Relaxed crystal structures

K3In2As3 (Cmce), relaxed in r2SCAN+rVV10:
{"group": "Cmce", "cell": {"a": 19.747, "b": 6.765, "c": 14.77}, "sites": [["K", "8f", 0, 0.1545, 0.1389], ["K", "16g", 0.1573, 0.2291, 0.8245], ["In", "8d", 0.2389, 0, 0], ["In", "8d", 0.4165, 0, 0], ["As", "8f", 0, 0.1661, 0.3816], ["As", "16g", 0.1741, 0.2259, 0.5988]]}

LiInSi2As4 (I-4), relaxed in r2SCAN+rVV10:
{"group": "I-4", "cell": {"a": 5.794, "c": 10.786}, "sites": [["Li", "2a", 0, 0, 0], ["Si", "2b", 0, 0, 0.5], ["In", "2c", 0, 0.5, 0.25], ["Si", "2d", 0, 0.5, 0.75], ["As", "8g", 0.2793, 0.2362, 0.1164]]}

NaInSi2As4 (I-4), relaxed in r2SCAN+rVV10:
{"group": "I-4", "cell": {"a": 6.064, "c": 10.541}, "sites": [["Na", "2a", 0, 0, 0], ["Si", "2b", 0, 0, 0.5], ["In", "2c", 0, 0.5, 0.25], ["Si", "2d", 0, 0.5, 0.75], ["As", "8g", 0.2965, 0.2497, 0.1218]]}

LiInSi2As4 (Pc), relaxed in r2SCAN+rVV10:
{"group": "Pn", "cell": {"a": 6.58, "b": 6.806, "c": 8.128, "beta": 89.86}, "sites": [["Li", "2a", 0, 0.836, 0.625], ["In", "2a", -0.0009, 0.3393, 0.8806], ["Si", "2a", -0.0015, 0.818, 0.1294], ["Si", "2a", -0.0006, 0.3223, 0.3766], ["As", "2a", 0.3581, 0.8286, 0.1101], ["As", "2a", 0.3597, 0.2984, 0.3833], ["As", "2a", 0.3752, 0.8553, 0.6478], ["As", "2a", 0.4015, 0.3452, 0.8721]]}

LiInSi2As4 (I-4), relaxed in r2SCANh:
{"group": "I-4", "cell": {"a": 5.797, "c": 10.812}, "sites": [["Li", "2a", 0, 0, 0], ["Si", "2b", 0, 0, 0.5], ["In", "2c", 0, 0.5, 0.25], ["Si", "2d", 0, 0.5, 0.75], ["As", "8g", 0.2799, 0.237, 0.1168]]}

BeIn2Si4As8 (I-4), relaxed in r2SCAN+rVV10:
{"group": "I-4", "cell": {"a": 7.89, "c": 21.537}, "sites": [["Be", "2a", 0, 0, 0], ["Be", "2c", 0, 0.5, 0.25], ["Si", "4e", 0, 0, 0.2559], ["Si", "4f", 0, 0.5, 0.0044], ["In", "8g", 0.2618, 0.2583, 0.1249], ["Si", "8g", 0.2422, 0.2511, 0.375], ["As", "8g", 0.2453, 0.982, 0.0576], ["As", "8g", 0.2323, 0.9772, 0.552], ["As", "8g", 0.2471, 0.4861, 0.3066], ["As", "8g", 0.2309, 0.4736, 0.8032]]}

In2GaAl5As8 (P-42m), relaxed in r2SCAN+rVV10:
{"group": "P-42m", "cell": {"a": 5.768, "c": 11.487}, "sites": [["In", "1a", 0, 0, 0], ["In", "1b", 0.5, 0.5, 0.5], ["Ga", "1c", 0, 0, 0.5], ["Al", "1d", 0.5, 0.5, 0], ["Al", "4m", 0, 0.5, 0.2503], ["As", "4n", 0.2632, 0.2632, 0.1306], ["As", "4n", 0.7628, 0.7628, 0.6303]]}

InGaAl3As5 (P1), relaxed in r2SCAN+rVV10:
{"group": "P1", "cell": {"a": 5.743, "b": 7.024, "c": 7.032, "alpha": 80.43, "beta": 65.89, "gamma": 65.85}, "sites": [["In", "1a", 0, 0, 0], ["Ga", "1a", 0.5986, 0.2038, 0.5974], ["Al", "1a", 0.1974, 0.4026, 0.2042], ["Al", "1a", 0.8033, 0.5969, 0.7962], ["Al", "1a", 0.3991, 0.7963, 0.4034], ["As", "1a", 0.1598, 0.3154, 0.897], ["As", "1a", 0.3721, 0.6844, 0.1039], ["As", "1a", 0.9428, 0.8963, 0.6852], ["As", "1a", 0.5249, 0.1031, 0.3154], ["As", "1a", 0.7496, 0.5001, 0.5002]]}
